Relaxed surfaces of Ca5Sb3 (P63/mcm)

Miller indices refer to the conventional cell with roughly a = 9.0 Å, c = 7.0 Å. A slab's termination, or an adsorbate's site, needn't be the most stable one. Unless it was free, the lattice is the bulk crystal's, which may come from another functional.

A (0001) slab (20 Ca and 12 Sb atoms, net moment 2 μB), relaxed in r2SCAN:
32
Lattice="9.0391 0 0 -4.5196 7.8281 0 0 0 29.0212" pbc="T T F"
Ca 4.52 2.609 7.674
Sb 5.536 0.099 9.162
Sb 1.837 2.985 9.162
Sb 6.186 4.745 9.162
Ca -1.126 2.038 9.599
Ca 3.318 5.834 9.599
Ca -2.192 7.784 9.599
Ca 0 5.219 10.752
Ca 4.52 2.609 11.063
Ca 6.772 0.014 12.834
Ca 1.145 1.956 12.834
Sb -1.738 3.07 12.757
Sb 2.73 4.788 12.757
Ca 5.641 5.858 12.834
Sb -0.992 7.798 12.757
Ca 0 5.219 14.449
Ca 4.52 2.609 14.572
Ca -1.121 1.97 16.188
Ca 3.374 5.872 16.188
Ca -2.253 7.814 16.188
Sb 5.511 0.03 16.265
Sb 1.79 3.04 16.265
Sb 6.258 4.758 16.265
Ca 0 5.219 17.958
Ca 4.52 2.609 18.269
Ca 6.711 0.044 19.422
Ca 1.202 1.994 19.422
Ca 5.646 5.79 19.422
Sb -1.666 3.083 19.859
Sb 2.682 4.844 19.859
Sb -1.016 7.729 19.859
Ca 0 5.219 21.347

A (11-21) slab (30 Ca and 18 Sb atoms, net moment 5.5 μB), relaxed in r2SCAN with the first 22 atoms held:
48
Lattice="11.433 0 0 0.7133 11.4108 0 0 0 26.4111" pbc="T T F"
Ca 4.287 0.447 11.307
Ca 0.713 4.25 11.307
Ca 8.403 5.185 11.315
Ca 11.447 8.045 11.299
Ca 5.699 8.063 11.315
Ca 8.744 10.923 11.299
Ca 0.543 0.51 12.24
Sb 9.686 2.532 12.679
Sb 3.132 9.509 12.679
Sb 3.173 2.981 13.103
Ca 6.43 2.46 13.206
Ca 2.857 6.264 13.206
Sb 6.113 5.743 13.308
Sb 11.033 6.192 13.732
Sb 6.868 10.625 13.732
Ca 8.744 8.214 14.171
Ca 3.587 0.661 15.096
Ca 9.272 0.679 15.112
Ca 0.884 3.539 15.096
Ca 8.573 4.474 15.104
Ca 5 8.277 15.104
Ca 1.256 9.212 15.112
Ca 1.695 4.298 7.74
Ca 0.62 7.55 7.707
Ca 4.737 1.296 7.919
Ca 8.525 8.167 8.658
Sb 10.199 5.361 8.779
Sb 5.99 9.883 8.898
Sb 11.001 10.189 9.086
Ca 9.88 2.102 9.303
Sb 1.928 1.745 9.422
Ca 2.85 9.828 9.454
Sb 2.665 6.577 9.908
Sb 6.776 2.317 10.026
Ca 4.47 4.198 10.523
Ca 4.816 4.526 15.888
Sb 2.51 6.407 16.385
Sb 6.621 2.147 16.503
Sb 7.359 6.979 16.99
Ca 7.15 10.307 16.958
Ca 10.839 6.622 17.108
Sb 10.432 9.946 17.325
Sb 4.01 10.252 17.513
Sb 10.52 3.363 17.632
Ca 0.761 0.557 17.753
Ca 4.55 7.428 18.492
Ca 8.667 1.174 18.704
Ca 7.591 4.426 18.671

A (10-12) slab (40 Ca and 24 Sb atoms, net moment 3.9 μB), relaxed in r2SCAN:
64
Lattice="9.0391 0 0 0 17.1501 0 0 0 27.0894" pbc="T T F"
Sb 1.545 6.252 7.643
Sb 2.974 14.828 7.643
Ca 4.243 0.405 8.13
Ca 0.277 8.981 8.13
Ca 7.837 5.311 8.292
Ca 5.722 13.886 8.292
Sb 5.44 3.397 8.617
Sb 8.119 11.972 8.617
Ca 2.324 3.711 9.039
Ca 2.195 12.286 9.039
Ca 4.265 6.625 9.069
Ca 0.255 15.2 9.069
Ca 7.831 1.886 9.892
Ca 5.728 10.461 9.892
Sb 1.71 0.864 10.047
Sb 2.809 9.439 10.047
Sb 7.137 7.7 10.274
Sb 6.421 16.275 10.274
Ca 1.075 6.791 11.101
Ca 3.445 15.366 11.101
Ca 4.505 1.914 11.391
Ca 0.014 10.489 11.391
Sb 3.506 5.013 11.962
Sb 1.014 13.588 11.962
Ca 6.761 5.071 12.085
Ca 6.798 13.646 12.085
Ca 4.522 8.076 12.429
Ca 9.036 16.651 12.429
Ca 1.079 3.226 12.682
Ca 3.441 11.801 12.682
Sb 7.238 2.166 13.172
Sb 6.321 10.741 13.172
Sb 2.718 0.689 13.918
Sb 1.802 9.264 13.918
Ca 7.96 8.204 14.407
Ca 5.598 16.779 14.407
Ca 4.517 3.354 14.66
Ca 0.003 11.929 14.66
Ca 2.278 6.359 15.004
Ca 2.241 14.935 15.004
Sb 5.533 6.417 15.128
Sb 8.026 14.992 15.128
Ca 9.025 0.942 15.698
Ca 4.534 9.517 15.698
Ca 7.964 4.639 15.988
Ca 5.594 13.214 15.988
Sb 1.902 3.731 16.816
Sb 2.618 12.306 16.816
Sb 6.23 1.991 17.042
Sb 7.329 10.566 17.042
Ca 3.311 0.969 17.198
Ca 1.208 9.544 17.198
Ca 4.774 4.805 18.021
Ca 8.785 13.38 18.021
Ca 6.715 7.72 18.05
Ca 6.844 16.295 18.05
Sb 3.599 8.034 18.472
Sb 0.921 16.609 18.472
Ca 1.202 6.119 18.798
Ca 3.317 14.695 18.798
Ca 8.763 2.45 18.96
Ca 4.796 11.025 18.96
Sb 7.494 5.178 19.447
Sb 6.065 13.753 19.447

A (10-10) slab (20 Ca and 12 Sb atoms, net moment 3.9 μB), relaxed in r2SCAN with the first 12 atoms held:
32
Lattice="7.0006 0 0 0 9.0391 0 0 0 28.702" pbc="T T F"
Sb 1.75 2.763 12.296
Sb 5.25 6.276 12.296
Ca 0 0 12.729
Ca 3.5 0 12.729
Ca 5.25 3.38 13.364
Ca 1.75 5.659 13.364
Sb 5.25 1.007 15.338
Ca 1.75 2.24 15.338
Ca 5.25 6.799 15.338
Sb 1.75 8.032 15.338
Ca 5.25 3.38 17.312
Ca 1.75 5.659 17.312
Ca 5.25 2.819 7.334
Ca 1.75 6.22 7.334
Sb 1.75 3.223 7.482
Sb 5.25 5.816 7.482
Ca 1.75 1.182 9.606
Ca 5.25 7.857 9.606
Ca 0 4.52 10.052
Ca 3.5 4.52 10.052
Sb 5.25 1.751 10.413
Sb 1.75 7.288 10.413
Ca 0 0 17.986
Ca 3.5 0 17.986
Sb 1.75 2.77 18.342
Sb 5.25 6.269 18.342
Sb 5.25 1.725 20.317
Sb 1.75 7.314 20.317
Ca 0 4.52 20.509
Ca 3.5 4.52 20.509
Ca 1.75 1.265 21.093
Ca 5.25 7.774 21.093

A (21-31) slab (40 Ca and 24 Sb atoms, net moment 7.9 μB), relaxed in r2SCAN with the first 22 atoms held:
64
Lattice="11.433 0 0 4.9999 15.8978 0 0 0 26.0692" pbc="T T F"
Ca 12.689 11.668 11.003
Ca 5 10.758 11.218
Sb 2.418 0.295 11.294
Sb 6.155 1.63 12.05
Ca 8.573 7.065 12.126
Ca 12.317 6.155 12.341
Ca 7.143 13.167 12.58
Sb 10.4 12.686 12.805
Ca 3.587 3.361 13.029
Ca 9.272 3.382 13.041
Ca 4.829 7.349 13.017
Sb 13.973 9.418 12.961
Sb 15.32 13.223 13.108
Ca 13.03 15.292 13.053
Sb 7.46 9.955 13.264
Ca 10.716 9.474 13.489
Ca 0.543 0.587 13.728
Ca 9.286 15.576 13.943
Sb 6.705 5.113 14.02
Sb 10.441 6.447 14.775
Ca 12.86 11.882 14.851
Ca 5.17 10.973 15.067
Ca 13.234 14.185 7.558
Sb 5.545 0.087 7.652
Ca 5.864 10.31 7.816
Sb 10.628 0.4 7.921
Ca 7.241 15.308 7.975
Ca 8.576 7.19 8.341
Sb 14.52 11.364 8.596
Ca 11.714 5.707 8.669
Ca 8.045 1.416 9.4
Sb 7.137 12.628 9.413
Ca 4.219 2.086 9.542
Ca 2.784 8.366 9.831
Sb 6.085 7.948 9.998
Sb 9.245 4.467 10.066
Ca 15.861 14.185 10.141
Sb 2.899 4.9 10.205
Ca 11.685 2.282 10.261
Sb 10.995 8.343 10.305
Ca 10.036 14.549 10.336
Ca 8.798 10.441 10.487
Ca 6.216 4.798 10.812
Ca 6.644 1.945 15.257
Ca 9.062 12.199 15.582
Ca 7.824 8.092 15.734
Ca 12.607 4.46 15.808
Sb 6.865 14.297 15.764
Sb 9.961 1.843 15.864
Ca 13.432 8.456 15.928
Sb 3.615 2.275 16.003
Sb 11.774 14.692 16.071
Ca 15.075 14.275 16.238
Ca 8.641 4.657 16.527
Ca 4.814 5.326 16.669
Sb 10.723 10.012 16.656
Ca 1.146 1.036 17.4
Sb 14.773 11.276 17.474
Ca 9.284 15.451 17.728
Sb 2.231 6.343 18.148
Ca 10.618 7.333 18.094
Ca 11.995 12.33 18.253
Sb 7.315 6.656 18.418
Ca 4.625 8.455 18.511

A (11-22) slab (40 Ca and 24 Sb atoms, net moment 4 μB), relaxed in r2SCAN:
64
Lattice="11.433 0 0 0 15.6562 0 0 0 24.8559" pbc="T T F"
Sb 8.294 0 7.812
Ca 2.544 1.947 8.029
Ca 9.813 2.701 8.046
Sb 7.328 4.799 7.961
Sb 7.328 10.857 7.961
Ca 9.813 12.955 8.046
Ca 2.544 13.709 8.029
Ca 4.265 5.19 8.26
Ca 4.265 10.466 8.26
Sb 1.06 4.679 8.402
Ca 7.392 7.828 8.439
Sb 1.06 10.977 8.402
Ca 1.285 7.828 8.529
Sb 0.54 0 9.081
Ca 6.537 1.993 9.218
Ca 6.537 13.663 9.218
Sb 4.394 7.828 9.883
Ca 10.173 5.794 10.312
Ca 10.173 9.862 10.312
Sb 4.004 3.021 10.763
Sb 4.004 12.636 10.763
Ca 9.327 0 10.956
Ca 0.653 2.595 11.046
Ca 6.443 5.227 11.002
Ca 6.443 10.429 11.002
Ca 0.653 13.061 11.046
Ca 3.549 0 11.116
Sb 8.891 3.047 11.396
Sb 8.891 12.609 11.396
Ca 2.628 5.842 11.63
Ca 2.628 9.815 11.63
Sb 8.262 7.828 11.752
Sb 1.024 0 13.104
Ca 6.659 1.986 13.226
Ca 6.659 13.67 13.226
Sb 0.395 4.781 13.46
Sb 0.395 10.875 13.46
Ca 5.737 7.828 13.74
Ca 8.633 5.233 13.81
Ca 8.633 10.423 13.81
Ca 2.844 2.601 13.854
Ca 11.393 7.828 13.9
Ca 2.844 13.055 13.854
Sb 5.283 4.807 14.092
Sb 5.283 10.849 14.092
Ca 10.546 2.034 14.544
Ca 10.546 13.623 14.544
Sb 4.893 0 14.973
Ca 2.749 5.835 15.638
Ca 2.749 9.821 15.638
Sb 8.747 7.828 15.775
Ca 8.002 0 16.327
Ca 1.894 0 16.417
Sb 8.226 3.149 16.453
Sb 8.226 12.507 16.453
Ca 5.022 2.638 16.596
Ca 5.022 13.018 16.596
Ca 10.907 5.127 16.81
Ca 6.742 5.881 16.827
Ca 6.742 9.775 16.827
Ca 10.907 10.53 16.81
Sb 1.958 3.029 16.895
Sb 1.958 12.627 16.895
Sb 0.993 7.828 17.044

A (11-20) slab (30 Ca and 18 Sb atoms, net moment 5.8 μB), relaxed in r2SCAN:
48
Lattice="7.0006 0 0 0 15.6562 0 0 0 28.5787" pbc="T T F"
Ca 3.307 4.987 7.748
Ca 3.307 10.669 7.748
Sb 2.201 7.828 8.472
Ca 5.636 2.343 8.598
Ca 5.636 13.313 8.598
Sb 1.689 2.909 9.263
Sb 1.689 12.747 9.263
Ca 5.228 7.828 9.613
Ca 1.989 0 9.867
Sb 5.213 4.864 10.386
Sb 5.213 10.793 10.386
Sb 5.249 0 10.743
Ca 1.418 5.754 10.704
Ca 1.418 9.902 10.704
Ca 3.473 2.706 11.916
Ca 3.473 12.951 11.916
Ca 6.984 2.543 12.028
Ca 6.984 13.113 12.028
Sb 1.774 0 13.057
Ca 5.338 5.747 13.272
Ca 5.338 9.909 13.272
Sb 1.696 4.881 13.735
Sb 1.696 10.775 13.735
Ca 5.033 0 14.051
Ca 1.533 7.828 14.527
Sb 5.196 2.947 14.844
Sb 5.196 12.71 14.844
Ca 1.838 2.081 15.306
Ca 1.838 13.575 15.306
Sb 5.275 7.828 15.521
Ca 3.484 5.285 16.551
Ca 3.484 10.371 16.551
Ca 6.973 5.123 16.663
Ca 6.973 10.534 16.663
Sb 1.749 7.828 17.836
Ca 4.919 2.074 17.875
Ca 4.919 13.582 17.875
Sb 1.712 2.965 18.193
Sb 1.712 12.692 18.193
Ca 5.49 7.828 18.712
Ca 1.728 0 18.966
Sb 5.19 4.919 19.316
Sb 5.19 10.737 19.316
Ca 2.136 5.485 19.981
Ca 2.136 10.172 19.981
Sb 5.701 0 20.107
Ca 6.808 2.841 20.831
Ca 6.808 12.815 20.831

A (30-31) slab (50 Ca and 30 Sb atoms, net moment 4.5 μB), relaxed in r2SCAN:
80
Lattice="9.0391 0 0 4.5196 22.4133 0 0 0 27.2452" pbc="T T F"
Ca 8.446 21.327 7.563
Ca 7.76 1.27 7.717
Sb 10.841 16.417 7.837
Sb 5.662 8.296 8.247
Ca 2.732 8.824 8.19
Sb 1.65 0.8 8.514
Ca 8.057 15.933 8.712
Sb 7.04 18.892 8.74
Ca 4.495 2.281 8.852
Ca 1.293 4.192 8.936
Ca 4.509 17.046 8.91
Ca 6.194 11.335 9.163
Sb 3.194 11.5 9.494
Sb 7.322 3.787 9.678
Ca 4.678 5.71 9.786
Sb 10.746 21.931 9.795
Ca 10.102 18.637 9.923
Ca 4.694 20.609 9.882
Ca 7.829 7.585 10.14
Ca 11.509 14.499 10.171
Sb 5.746 14.598 10.438
Sb 1.754 7.146 10.745
Ca 9.007 1.445 11.246
Ca 4.484 8.898 11.245
Ca 7.922 22.245 11.302
Sb 2.807 3.262 11.504
Ca 10.217 10.723 11.473
Ca 6.774 18.132 11.751
Sb 12.586 18.094 11.822
Sb 7.277 10.457 12.089
Ca 9.042 4.748 12.382
Ca 4.523 12.193 12.371
Ca 5.68 3.164 12.514
Ca 7.87 14.121 12.517
Sb 6.269 6.507 12.669
Ca 11.312 21.145 12.851
Sb 5.53 21.328 12.994
Sb 10.803 13.799 13.238
Ca 4.556 15.524 13.449
Ca 3.331 6.206 13.602
Ca 10.228 17.299 13.644
Ca 9.003 7.981 13.796
Sb 2.756 9.706 14.007
Sb 8.029 2.177 14.251
Ca 2.247 2.359 14.394
Sb 7.29 16.998 14.576
Ca 5.689 9.384 14.728
Ca 7.879 20.341 14.731
Ca 9.035 11.312 14.875
Ca 4.517 18.757 14.863
Sb 6.282 13.047 15.156
Sb 10.012 5.411 15.423
Ca 6.785 5.373 15.494
Sb 10.751 20.242 15.741
Ca 3.342 12.782 15.772
Ca 5.637 1.26 15.943
Ca 9.075 14.607 16
Ca 4.552 22.06 16
Sb 11.804 16.359 16.5
Sb 7.812 8.906 16.807
Ca 2.05 9.006 17.074
Ca 5.73 15.92 17.105
Ca 3.457 4.867 17.322
Ca 8.865 2.895 17.363
Sb 2.812 1.574 17.451
Ca 8.88 17.794 17.459
Sb 6.237 19.718 17.567
Sb 10.364 12.004 17.752
Ca 7.365 12.17 18.083
Ca 9.05 6.458 18.335
Ca 12.266 19.313 18.31
Ca 9.064 21.224 18.393
Sb 6.519 4.613 18.506
Ca 5.502 7.572 18.533
Sb 7.389 0.292 18.731
Sb 7.897 15.209 18.999
Ca 10.827 14.681 19.056
Sb 2.718 7.088 19.408
Ca 5.799 22.235 19.529
Ca 5.112 2.178 19.682
